Relaxed structures from a DFT study of CF3COOH adsorbed on α-cristobalite SiO2(101) with 2.4 OSiMe3 and 2.4 OH per nm²

They can include metastable forms and reference structures, such as a clean host or a free molecule. Learned potentials proposed many of the starting structures, and made any amorphous part.

A slab (C14F3H49O66Si36), relaxed in r2SCAN+rVV10 with the first 40 atoms held:
168
Lattice="12.8567 0 0 -2.0524 12.6918 0 0 0 33" pbc="T T F"
H 7.08 2.814 5
H 3.353 5.987 5
H -0.375 9.16 5
H 8.755 12.333 5
H 1.73 0.184 5.474
H 10.859 3.357 5.474
H 7.132 6.53 5.474
H 3.405 9.703 5.474
O 5.86 1.102 6.332
O 2.133 4.275 6.332
O 11.262 7.448 6.332
O 7.535 10.621 6.332
Si 6.589 2.542 6.355
Si 2.862 5.715 6.355
Si -0.866 8.888 6.355
Si 8.264 12.061 6.355
Si 2.254 0.294 6.843
O 9.267 0.518 6.773
Si 11.383 3.467 6.843
O 5.539 3.691 6.773
Si 7.656 6.64 6.843
O 1.812 6.864 6.773
Si 3.929 9.813 6.843
O 10.941 10.037 6.773
O 0 2.816 6.898
O 9.129 5.989 6.898
O 5.402 9.162 6.898
O 1.675 12.335 6.898
Si 5.232 0.017 7.345
O 2.383 1.84 7.29
Si 1.505 3.19 7.345
O 11.512 5.013 7.29
Si 10.634 6.363 7.345
O 7.785 8.186 7.29
Si 6.907 9.536 7.345
O 4.058 11.358 7.29
O 7.806 2.577 7.414
O 4.078 5.75 7.414
O 0.351 8.923 7.414
O 9.48 12.096 7.414
Si 9.104 1.725 7.83
Si 5.375 4.89 7.846
Si 1.65 8.066 7.844
O 10.412 2.67 7.866
O 6.681 5.842 7.866
O 2.955 9.018 7.866
Si 10.776 11.236 7.853
O -0.772 12.186 7.866
O 5.283 0.639 8.833
O 1.559 3.808 8.842
O 10.681 6.989 8.837
O 6.909 10.144 8.853
O 8.866 1.136 9.304
O 5.165 4.281 9.325
O 1.445 7.484 9.334
O 10.571 10.649 9.345
O 0.469 1.887 10.232
O 9.537 5.086 10.199
O 2.096 11.423 10.233
Si 4.825 0.204 10.312
Si 1.108 3.369 10.329
Si 10.212 6.552 10.32
O 5.838 8.235 10.271
Si 6.472 9.721 10.357
O 11.074 0.591 10.639
Si 9.582 1.185 10.743
O 7.335 3.734 10.752
Si 5.833 4.323 10.795
O 3.596 6.933 10.786
Si 2.098 7.523 10.811
O -0.144 10.125 10.803
Si -1.657 10.694 10.834
O 3.707 1.233 10.851
O -0.006 4.394 10.888
O 9.122 7.598 10.881
O 5.38 10.751 10.966
O 6.074 0.243 11.323
Si 12.532 0.913 11.257
O 9.677 2.698 11.321
Si 8.834 4.076 11.255
O 5.916 5.841 11.348
O 11.469 6.56 11.333
Si 5.094 7.24 11.311
O 7.745 9.769 11.348
Si 1.363 10.431 11.274
O 2.355 3.412 11.354
O 2.154 9.039 11.39
O -1.578 12.209 11.403
O 8.701 0.272 11.719
Si 3.604 2.507 11.846
O 4.943 3.41 11.783
O 1.205 6.606 11.782
O 10.319 9.773 11.82
Si -0.126 5.691 11.85
Si 8.976 8.868 11.879
Si 5.295 12.094 11.866
O 12.451 1.568 12.736
O 8.874 4.706 12.749
H 12.085 2.453 12.828
O 5.148 7.901 12.775
O 1.402 11.121 12.775
H 1.121 12.045 12.842
H 8.328 5.478 12.93
O 3.379 1.929 13.33
H 7.562 2.302 13.303
H 4.361 8.072 13.312
O -0.319 5.203 13.368
O 8.731 8.347 13.372
O 5.136 11.844 13.448
H 0.065 8.153 13.788
H 11.161 8.044 13.892
H 5.991 1.885 13.976
H 6.575 6.255 14.043
H 3.344 4.923 14.112
H 7.993 12.142 14.136
H 9.961 1.201 14.202
C 7.061 1.909 14.189
H 6.071 9.655 14.207
H 1.871 10.569 14.24
C -0.768 7.823 14.419
O 3.041 8.478 14.454
Si 7.722 0.221 14.63
H 0.726 3.174 14.573
H 4.899 4.225 14.577
C 9.594 0.286 14.673
C 3.84 4.279 14.844
Si -0.524 6.016 14.814
Si 7.967 8.157 14.835
Si 3.116 2.562 14.857
C 7.201 6.459 14.916
H 0.922 1.474 14.982
H 7.235 2.626 14.998
H 10.025 5.155 15.024
H 7.929 5.655 15.04
C 6.681 9.465 15.087
C 1.292 2.48 15.194
O 2.04 10.355 15.206
H -0.746 8.427 15.329
C 2.671 9.219 15.332
H 1.858 6.356 15.383
H 7.157 10.4 15.386
C 10.925 5.127 15.64
H 9.97 0.267 15.699
H 11.208 4.076 15.753
H 3.763 4.768 15.817
H 6.535 6.419 15.784
C 0.994 5.907 15.874
H 6.018 9.16 15.902
H 3.727 0.429 15.962
C 3.975 1.485 16.102
H 5.059 1.585 16.067
H 9.72 9.338 16.113
H 1.079 2.7 16.243
H 1.253 4.889 16.154
H 9.984 7.594 16.202
C 9.221 8.369 16.194
H 3.93 12.116 16.21
C 4.994 12.342 16.263
H 10.691 5.513 16.634
H 5.509 11.453 16.626
H 0.808 6.466 16.796
C 2.88 8.876 16.827
H 7.18 0.438 17.01
F 3.556 7.737 16.958
H 3.649 1.762 17.108
H 8.706 8.342 17.158
F 1.694 8.743 17.441
F 3.56 9.841 17.456

A slab (C14F3H49O66Si36), relaxed in r2SCAN+rVV10 with the first 40 atoms held:
168
Lattice="12.8567 0 0 -2.0524 12.6918 0 0 0 33" pbc="T T F"
H 7.08 2.814 5
H 3.353 5.987 5
H -0.375 9.16 5
H 8.755 12.333 5
H 1.73 0.184 5.474
H 10.859 3.357 5.474
H 7.132 6.53 5.474
H 3.405 9.703 5.474
O 5.86 1.102 6.332
O 2.133 4.275 6.332
O 11.262 7.448 6.332
O 7.535 10.621 6.332
Si 6.589 2.542 6.355
Si 2.862 5.715 6.355
Si -0.866 8.888 6.355
Si 8.264 12.061 6.355
Si 2.254 0.294 6.843
O 9.267 0.518 6.773
Si 11.383 3.467 6.843
O 5.539 3.691 6.773
Si 7.656 6.64 6.843
O 1.812 6.864 6.773
Si 3.929 9.813 6.843
O 10.941 10.037 6.773
O 0 2.816 6.898
O 9.129 5.989 6.898
O 5.402 9.162 6.898
O 1.675 12.335 6.898
Si 5.232 0.017 7.345
O 2.383 1.84 7.29
Si 1.505 3.19 7.345
O 11.512 5.013 7.29
Si 10.634 6.363 7.345
O 7.785 8.186 7.29
Si 6.907 9.536 7.345
O 4.058 11.358 7.29
O 7.806 2.577 7.414
O 4.078 5.75 7.414
O 0.351 8.923 7.414
O 9.48 12.096 7.414
Si 9.104 1.725 7.83
Si 5.375 4.89 7.846
Si 1.65 8.066 7.844
O 10.412 2.67 7.866
O 6.681 5.842 7.866
O 2.955 9.018 7.866
Si 10.776 11.236 7.853
O -0.772 12.186 7.866
O 5.286 0.638 8.833
O 1.56 3.807 8.842
O 10.681 6.989 8.836
O 6.909 10.143 8.854
O 8.866 1.134 9.303
O 5.167 4.28 9.325
O 1.445 7.486 9.335
O 10.57 10.649 9.344
O 0.463 1.889 10.232
O 9.532 5.088 10.198
O 2.092 11.424 10.231
Si 4.823 0.205 10.311
Si 1.105 3.369 10.328
Si 10.209 6.554 10.319
O 5.833 8.238 10.273
Si 6.47 9.722 10.357
O 11.071 0.587 10.643
Si 9.58 1.185 10.743
O 3.705 1.237 10.844
O 7.334 3.734 10.76
Si 5.832 4.324 10.797
O 3.593 6.935 10.79
Si 2.096 7.525 10.812
O -0.146 10.124 10.803
Si -1.659 10.694 10.834
O -0.007 4.398 10.883
O 9.119 7.602 10.878
O 5.379 10.755 10.962
O 6.068 0.243 11.327
Si 12.53 0.913 11.258
O 9.679 2.699 11.316
Si 8.835 4.077 11.255
O 5.914 5.842 11.347
O 11.464 6.562 11.333
Si 5.092 7.24 11.314
Si 1.36 10.433 11.274
O 2.35 3.411 11.357
O 2.152 9.041 11.392
O 7.741 9.769 11.352
O -1.578 12.21 11.402
O 8.695 0.278 11.721
Si 3.602 2.507 11.843
O 4.939 3.412 11.784
Si -0.13 5.693 11.848
O 1.2 6.609 11.782
O 10.316 9.776 11.82
Si 8.974 8.869 11.879
Si 5.292 12.095 11.866
O 12.449 1.568 12.736
H 12.086 2.454 12.829
O 8.884 4.703 12.751
O 5.149 7.893 12.782
O 1.397 11.129 12.772
H 1.119 12.053 12.835
H 8.338 5.474 12.938
O 3.38 1.92 13.325
H 7.592 2.303 13.331
H 4.363 8.092 13.311
O -0.323 5.201 13.365
O 8.732 8.343 13.371
O 5.135 11.838 13.448
H 0.058 8.158 13.781
H 11.156 8.034 13.902
H 6.013 1.883 13.985
H 6.58 6.239 14.036
H 3.398 4.903 14.139
H 7.993 12.102 14.136
H 9.98 1.162 14.201
C 7.081 1.901 14.208
H 6.087 9.657 14.207
H 1.849 10.582 14.243
C -0.766 7.82 14.42
O 3.057 8.516 14.468
Si 7.732 0.204 14.635
H 0.742 3.177 14.565
H 4.936 4.175 14.612
C 9.604 0.252 14.674
Si -0.505 6.015 14.812
Si 7.97 8.142 14.833
Si 3.124 2.539 14.858
C 3.876 4.243 14.87
C 7.208 6.441 14.907
H 0.917 1.478 14.984
H 7.249 2.606 15.027
H 7.939 5.639 15.026
H 10.05 5.152 15.075
C 6.681 9.447 15.093
C 1.298 2.48 15.192
O 2.007 10.369 15.212
H 1.887 6.369 15.335
H -0.74 8.424 15.331
C 2.658 9.245 15.343
H 7.155 10.373 15.421
H 9.982 0.229 15.699
C 10.964 5.124 15.669
H 11.25 4.072 15.774
H 3.796 4.725 15.846
C 1.035 5.914 15.842
H 6.546 6.397 15.777
H 3.708 0.382 15.934
H 6.003 9.125 15.89
C 3.966 1.433 16.09
H 5.05 1.523 16.06
H 1.306 4.896 16.113
H 9.724 9.314 16.118
H 1.085 2.709 16.239
H 9.986 7.569 16.198
C 9.224 8.346 16.193
H 3.935 12.101 16.21
C 5.001 12.32 16.265
H 5.509 11.426 16.623
H 10.754 5.509 16.668
H 0.865 6.468 16.769
C 2.85 8.899 16.84
H 7.191 0.411 17.016
F 3.538 7.768 16.977
H 3.639 1.698 17.099
H 8.708 8.315 17.157
F 1.657 8.752 17.438
F 3.51 9.871 17.48

A slab (C14F3H49O66Si36), relaxed in r2SCAN+rVV10 with the first 40 atoms held:
168
Lattice="12.8567 0 0 -2.0524 12.6918 0 0 0 33" pbc="T T F"
H 7.08 2.814 5
H 3.353 5.987 5
H -0.375 9.16 5
H 8.755 12.333 5
H 1.73 0.184 5.474
H 10.859 3.357 5.474
H 7.132 6.53 5.474
H 3.405 9.703 5.474
O 5.86 1.102 6.332
O 2.133 4.275 6.332
O 11.262 7.448 6.332
O 7.535 10.621 6.332
Si 6.589 2.542 6.355
Si 2.862 5.715 6.355
Si -0.866 8.888 6.355
Si 8.264 12.061 6.355
Si 2.254 0.294 6.843
O 9.267 0.518 6.773
Si 11.383 3.467 6.843
O 5.539 3.691 6.773
Si 7.656 6.64 6.843
O 1.812 6.864 6.773
Si 3.929 9.813 6.843
O 10.941 10.037 6.773
O 0 2.816 6.898
O 9.129 5.989 6.898
O 5.402 9.162 6.898
O 1.675 12.335 6.898
Si 5.232 0.017 7.345
O 2.383 1.84 7.29
Si 1.505 3.19 7.345
O 11.512 5.013 7.29
Si 10.634 6.363 7.345
O 7.785 8.186 7.29
Si 6.907 9.536 7.345
O 4.058 11.358 7.29
O 7.806 2.577 7.414
O 4.078 5.75 7.414
O 0.351 8.923 7.414
O 9.48 12.096 7.414
Si 9.103 1.725 7.831
Si 5.375 4.89 7.847
Si 1.649 8.066 7.844
O 10.412 2.67 7.866
O 6.681 5.842 7.866
O 2.955 9.018 7.866
Si 10.776 11.236 7.852
O -0.772 12.186 7.866
O 5.286 0.639 8.832
O 1.559 3.807 8.842
O 10.681 6.989 8.837
O 6.909 10.142 8.854
O 8.864 1.135 9.304
O 5.165 4.283 9.326
O 1.443 7.487 9.335
O 10.568 10.65 9.344
O 0.471 1.883 10.231
O 9.539 5.082 10.197
O 2.104 11.418 10.229
Si 4.829 0.201 10.311
Si 1.109 3.365 10.329
Si 10.213 6.549 10.319
O 5.842 8.232 10.276
Si 6.475 9.718 10.359
O 11.074 0.59 10.634
Si 9.581 1.183 10.742
O 3.708 1.227 10.849
O 7.335 3.738 10.755
Si 5.831 4.323 10.799
O 3.594 6.938 10.784
Si 2.095 7.523 10.812
O -0.143 10.128 10.794
Si -1.657 10.692 10.833
O -0.006 4.389 10.889
O 9.121 7.593 10.883
O 5.382 10.748 10.965
O 6.077 0.242 11.323
Si 12.531 0.911 11.256
O 9.676 2.695 11.321
Si 8.836 4.075 11.255
O 11.47 6.557 11.331
Si 5.091 7.24 11.316
O 7.748 9.767 11.349
Si 1.362 10.432 11.271
O 2.357 3.407 11.354
O 5.908 5.839 11.357
O 2.148 9.037 11.397
O -1.582 12.206 11.406
O 8.704 0.268 11.72
Si 3.605 2.501 11.844
O 4.944 3.404 11.783
Si -0.126 5.687 11.849
O 1.206 6.601 11.781
O 10.324 9.767 11.818
Si 8.979 8.865 11.879
Si 5.297 12.091 11.866
O 12.446 1.568 12.733
O 8.883 4.705 12.749
H 12.082 2.455 12.823
O 5.141 7.9 12.781
O 1.396 11.131 12.767
H 1.118 12.055 12.828
H 8.337 5.476 12.933
O 3.379 1.918 13.327
H 7.588 2.3 13.331
H 4.356 8.096 13.312
O -0.319 5.198 13.367
O 8.736 8.345 13.373
O 5.138 11.837 13.447
H 0.064 8.151 13.786
H 11.161 8.033 13.902
H 6.009 1.88 13.985
H 6.578 6.242 14.034
H 3.387 4.9 14.142
H 9.975 1.165 14.202
C 7.077 1.899 14.208
H 6.092 9.661 14.206
H 1.835 10.582 14.238
H 7.994 12.104 14.152
C -0.763 7.816 14.422
O 3.061 8.525 14.499
Si 7.728 0.203 14.637
H 0.736 3.17 14.567
H 4.927 4.176 14.613
C 9.6 0.257 14.681
Si -0.508 6.011 14.815
Si 7.971 8.142 14.834
Si 3.119 2.535 14.86
C 3.867 4.242 14.872
C 7.207 6.442 14.905
H 0.915 1.47 14.982
H 7.245 2.605 15.026
H 7.937 5.639 15.021
H 10.043 5.151 15.061
C 6.684 9.448 15.093
C 1.293 2.473 15.192
O 1.98 10.374 15.21
H -0.738 8.42 15.333
H 1.88 6.364 15.357
C 2.636 9.256 15.36
H 7.157 10.373 15.425
H 9.975 0.244 15.708
C 10.953 5.119 15.66
H 11.237 4.067 15.763
H 3.788 4.722 15.849
H 6.546 6.397 15.776
H 3.702 0.381 15.94
C 1.024 5.905 15.855
H 6.002 9.125 15.886
C 3.962 1.431 16.093
H 5.047 1.52 16.06
H 1.293 4.887 16.124
H 9.725 9.312 16.121
H 1.08 2.699 16.24
H 9.986 7.567 16.198
C 9.225 8.343 16.195
H 3.926 12.098 16.202
C 4.992 12.313 16.262
H 5.497 11.416 16.618
H 10.738 5.502 16.659
H 0.846 6.455 16.784
C 2.798 8.923 16.864
H 7.181 0.399 17.018
F 3.492 7.8 17.025
H 3.639 1.701 17.102
H 8.709 8.311 17.159
F 1.593 8.77 17.435
F 3.435 9.906 17.511

A slab (C14F3H49O66Si36), relaxed in r2SCAN+rVV10 with the first 40 atoms held:
168
Lattice="12.8567 0 0 -2.0524 12.6918 0 0 0 33" pbc="T T F"
H 7.08 2.814 5
H 3.353 5.987 5
H -0.375 9.16 5
H 8.755 12.333 5
H 1.73 0.184 5.474
H 10.859 3.357 5.474
H 7.132 6.53 5.474
H 3.405 9.703 5.474
O 5.86 1.102 6.332
O 2.133 4.275 6.332
O 11.262 7.448 6.332
O 7.535 10.621 6.332
Si 6.589 2.542 6.355
Si 2.862 5.715 6.355
Si -0.866 8.888 6.355
Si 8.264 12.061 6.355
Si 2.254 0.294 6.843
O 9.267 0.518 6.773
Si 11.383 3.467 6.843
O 5.539 3.691 6.773
Si 7.656 6.64 6.843
O 1.812 6.864 6.773
Si 3.929 9.813 6.843
O 10.941 10.037 6.773
O 0 2.816 6.898
O 9.129 5.989 6.898
O 5.402 9.162 6.898
O 1.675 12.335 6.898
Si 5.232 0.017 7.345
O 2.383 1.84 7.29
Si 1.505 3.19 7.345
O 11.512 5.013 7.29
Si 10.634 6.363 7.345
O 7.785 8.186 7.29
Si 6.907 9.536 7.345
O 4.058 11.358 7.29
O 7.806 2.577 7.414
O 4.078 5.75 7.414
O 0.351 8.923 7.414
O 9.48 12.096 7.414
Si 9.103 1.721 7.839
Si 5.377 4.892 7.844
Si 1.648 8.07 7.836
O 10.411 2.669 7.867
O 6.682 5.844 7.865
O 2.957 9.015 7.864
Si 10.778 11.234 7.853
O -0.776 12.192 7.866
O 5.279 0.638 8.837
O 10.675 6.993 8.832
O 6.969 10.157 8.838
O 1.506 3.79 8.86
O 8.881 1.121 9.317
O 5.175 4.294 9.326
O 1.418 7.487 9.317
O 10.593 10.637 9.344
O 5.927 8.197 10.216
O 2.122 11.398 10.212
Si 4.848 0.172 10.321
O 0.489 1.897 10.348
O 9.673 5.047 10.261
Si 10.285 6.543 10.331
Si 6.538 9.689 10.321
Si 1.14 3.379 10.384
O 3.657 6.946 10.591
O 11.085 0.581 10.674
O 7.399 3.791 10.675
Si 2.162 7.525 10.746
Si 9.575 1.147 10.771
Si 5.883 4.324 10.779
O -0.099 10.091 10.789
Si -1.61 10.652 10.826
O 3.745 1.189 10.918
O 9.165 7.544 10.924
O 5.406 10.69 10.889
O 0.054 4.376 11.05
Si 5.116 7.226 11.228
O 6.123 0.196 11.307
Si 12.546 0.863 11.289
O 2.456 3.42 11.317
Si 8.877 4.063 11.274
O 11.586 6.617 11.276
O 7.79 9.741 11.333
Si 1.407 10.416 11.289
O 9.655 2.647 11.372
O 5.907 5.828 11.382
O 2.23 9.026 11.353
O -1.551 12.17 11.404
O 8.724 0.195 11.747
O 1.337 6.583 11.745
O 5.05 3.356 11.758
O 10.356 9.741 11.812
Si 5.318 12.002 11.833
Si 3.68 2.507 11.854
Si -0.046 5.761 11.893
Si 9.013 8.84 11.888
O 5.017 7.859 12.715
O 12.45 1.415 12.831
O 8.854 4.661 12.777
H 4.654 8.744 12.827
O 1.462 11.059 12.777
H 8.488 5.537 12.927
H 1.134 11.954 12.906
H 11.944 2.209 13.047
H 0.037 8.596 13.313
O 3.462 2.038 13.376
O 8.73 8.338 13.377
O 5.119 11.537 13.354
O -0.264 5.518 13.466
H 7.729 1.881 13.8
H 5.983 1.627 13.908
H 11.263 8.289 13.901
H 4.187 5.021 14.097
H 2.435 6.925 14.194
C -0.541 8.269 14.181
H 12.462 0.567 14.26
H 1.163 3.867 14.335
C 6.93 1.476 14.429
H 6.298 9.668 14.544
H 5.515 3.975 14.605
Si 0.032 6.585 14.728
H 7.658 12.481 14.663
C 4.493 4.28 14.84
Si 5.214 12.374 14.798
Si 3.359 2.801 14.862
H 7.383 5.873 14.883
H 5.788 8.041 14.981
Si 8.248 8.183 14.96
H -0.384 9.015 14.963
H 1.024 2.273 15.065
C 1.572 3.214 15.106
H 9.137 5.829 15.096
C 1.855 6.714 15.094
O 12.418 0.275 15.213
C 6.517 8.822 15.195
H 6.919 2.073 15.345
O 11.216 2.18 15.413
C 8.23 6.367 15.371
H 2.981 11.581 15.486
C 6.948 12.283 15.47
H 2.264 5.82 15.562
H 9.612 10.14 15.648
H 4.504 4.778 15.813
H 2.009 7.549 15.785
C 11.74 1.198 15.869
H 7.208 11.332 15.931
C 3.985 11.542 15.913
C 9.434 9.134 16.035
H 4.258 10.49 16.024
H 3.232 0.674 16.103
H 1.38 3.665 16.081
H 10.4 8.638 16.127
H 9.12 0.379 16.219
H 4.875 1.317 16.184
C 3.823 1.589 16.19
C -0.875 5.935 16.214
H 10.912 6.141 16.173
H 6.38 9.145 16.23
H -0.755 4.853 16.293
H 8.086 6.24 16.448
H 3.952 11.988 16.91
H 9.018 9.239 17.041
H -0.484 6.389 17.128
H 3.595 2.027 17.166
C 11.758 0.907 17.385
F 9.56 12.298 17.656
F 0.084 1.307 17.888
F 10.793 1.58 18.007

A slab (C14F3H49O66Si36), relaxed in r2SCAN+rVV10 with the first 40 atoms held:
168
Lattice="12.8567 0 0 -2.0524 12.6918 0 0 0 33" pbc="T T F"
H 7.08 2.814 5
H 3.353 5.987 5
H -0.375 9.16 5
H 8.755 12.333 5
H 1.73 0.184 5.474
H 10.859 3.357 5.474
H 7.132 6.53 5.474
H 3.405 9.703 5.474
O 5.86 1.102 6.332
O 2.133 4.275 6.332
O 11.262 7.448 6.332
O 7.535 10.621 6.332
Si 6.589 2.542 6.355
Si 2.862 5.715 6.355
Si -0.866 8.888 6.355
Si 8.264 12.061 6.355
Si 2.254 0.294 6.843
O 9.267 0.518 6.773
Si 11.383 3.467 6.843
O 5.539 3.691 6.773
Si 7.656 6.64 6.843
O 1.812 6.864 6.773
Si 3.929 9.813 6.843
O 10.941 10.037 6.773
O 0 2.816 6.898
O 9.129 5.989 6.898
O 5.402 9.162 6.898
O 1.675 12.335 6.898
Si 5.232 0.017 7.345
O 2.383 1.84 7.29
Si 1.505 3.19 7.345
O 11.512 5.013 7.29
Si 10.634 6.363 7.345
O 7.785 8.186 7.29
Si 6.907 9.536 7.345
O 4.058 11.358 7.29
O 7.806 2.577 7.414
O 4.078 5.75 7.414
O 0.351 8.923 7.414
O 9.48 12.096 7.414
Si 9.104 1.721 7.838
Si 5.376 4.891 7.848
Si 1.649 8.069 7.84
O 10.41 2.672 7.866
O 6.681 5.844 7.866
O 2.957 9.016 7.865
Si 10.778 11.235 7.852
O -0.774 12.189 7.865
O 5.264 0.64 8.834
O 1.527 3.823 8.84
O 10.678 6.992 8.83
O 6.939 10.144 8.849
O 8.892 1.122 9.316
O 5.177 4.297 9.336
O 1.432 7.489 9.326
O 10.58 10.64 9.341
O 0.451 1.906 10.235
O 9.555 5.096 10.237
O 2.1 11.419 10.243
Si 4.812 0.202 10.318
Si 1.096 3.386 10.335
Si 10.224 6.568 10.318
O 5.851 8.243 10.28
Si 6.498 9.722 10.346
O 11.082 0.58 10.708
O 3.617 6.939 10.706
Si 9.587 1.177 10.77
O 7.345 3.756 10.77
Si 5.838 4.33 10.812
Si 2.122 7.534 10.783
O -0.124 10.095 10.792
Si -1.627 10.683 10.824
O 3.706 1.233 10.879
O 9.129 7.616 10.864
O 5.391 10.754 10.919
O -0.007 4.393 10.96
O 6.087 0.26 11.301
Si 12.563 0.905 11.271
O 9.675 2.693 11.329
O 2.367 3.43 11.329
Si 8.846 4.078 11.279
O 11.498 6.603 11.303
Si 5.091 7.237 11.296
Si 1.373 10.43 11.307
O 5.902 5.843 11.392
O 2.198 9.04 11.378
O 7.747 9.773 11.364
O -1.537 12.205 11.374
O 8.692 0.278 11.758
O 4.951 3.405 11.79
O 1.247 6.608 11.762
O 10.328 9.788 11.815
Si 5.291 12.086 11.831
Si 3.598 2.521 11.852
Si -0.112 5.739 11.859
Si 8.993 8.877 11.876
O 12.548 1.547 12.759
O 8.89 4.671 12.789
O 5.051 7.83 12.806
O 1.409 11.072 12.798
H 12.298 2.471 12.857
H 4.675 8.704 12.949
H 1.01 11.938 12.929
H 8.44 5.502 12.969
O 3.342 2.001 13.351
O -0.324 5.376 13.411
O 8.755 8.317 13.354
O 5.065 11.692 13.378
H 7.354 2.086 13.524
H -0.032 8.462 13.475
H 11.127 8.166 13.852
H 5.714 1.652 13.985
H 10.478 1.677 14.018
H 6.471 9.906 14.133
H 3.779 4.96 14.206
C -0.717 8.097 14.245
C 6.75 1.658 14.327
H 6.734 6.155 14.287
H 0.851 3.609 14.43
H 2.202 6.804 14.605
H 5.164 4 14.716
Si 5.239 12.625 14.728
H 9.194 2.637 14.778
Si -0.23 6.377 14.753
Si 3.109 2.657 14.869
C 4.119 4.223 14.938
Si 8.07 8.164 14.86
H 0.773 1.952 15.041
C 10.067 2.017 14.965
C 6.641 9.334 15.044
C 1.291 2.908 15.14
H 8.257 5.66 15.07
C 7.465 6.412 15.06
H -0.639 8.783 15.091
O 6.86 12.58 15.071
H 6.826 2.317 15.195
F 9.505 12.149 15.206
H 5.721 8.794 15.279
C 1.514 6.48 15.389
H 10.81 2.614 15.492
H 10.5 5.476 15.658
C 9.671 0.814 15.79
H 1.88 5.539 15.797
H 6.842 10.052 15.839
H 3.246 11.634 15.763
H 3.265 0.437 15.944
H 4.078 4.695 15.922
C 11.523 5.586 16.024
H 6.942 6.334 16.017
H 9.775 9.56 15.963
C 3.68 1.429 16.142
C 9.349 8.572 16.145
C 4.278 11.803 16.076
C 10.918 0.018 16.236
H 4.763 1.34 16.2
H 1.11 3.284 16.15
H 1.553 7.227 16.187
H 10.162 7.85 16.183
H 11.899 4.588 16.261
H 4.719 10.835 16.315
F 11.794 0.794 16.892
O 9.003 1.269 16.942
H 11.495 6.155 16.955
H 4.257 12.406 16.987
H 3.319 1.74 17.126
H 8.871 8.596 17.129
F 8.504 11.719 17.086
H 8.861 0.508 17.519
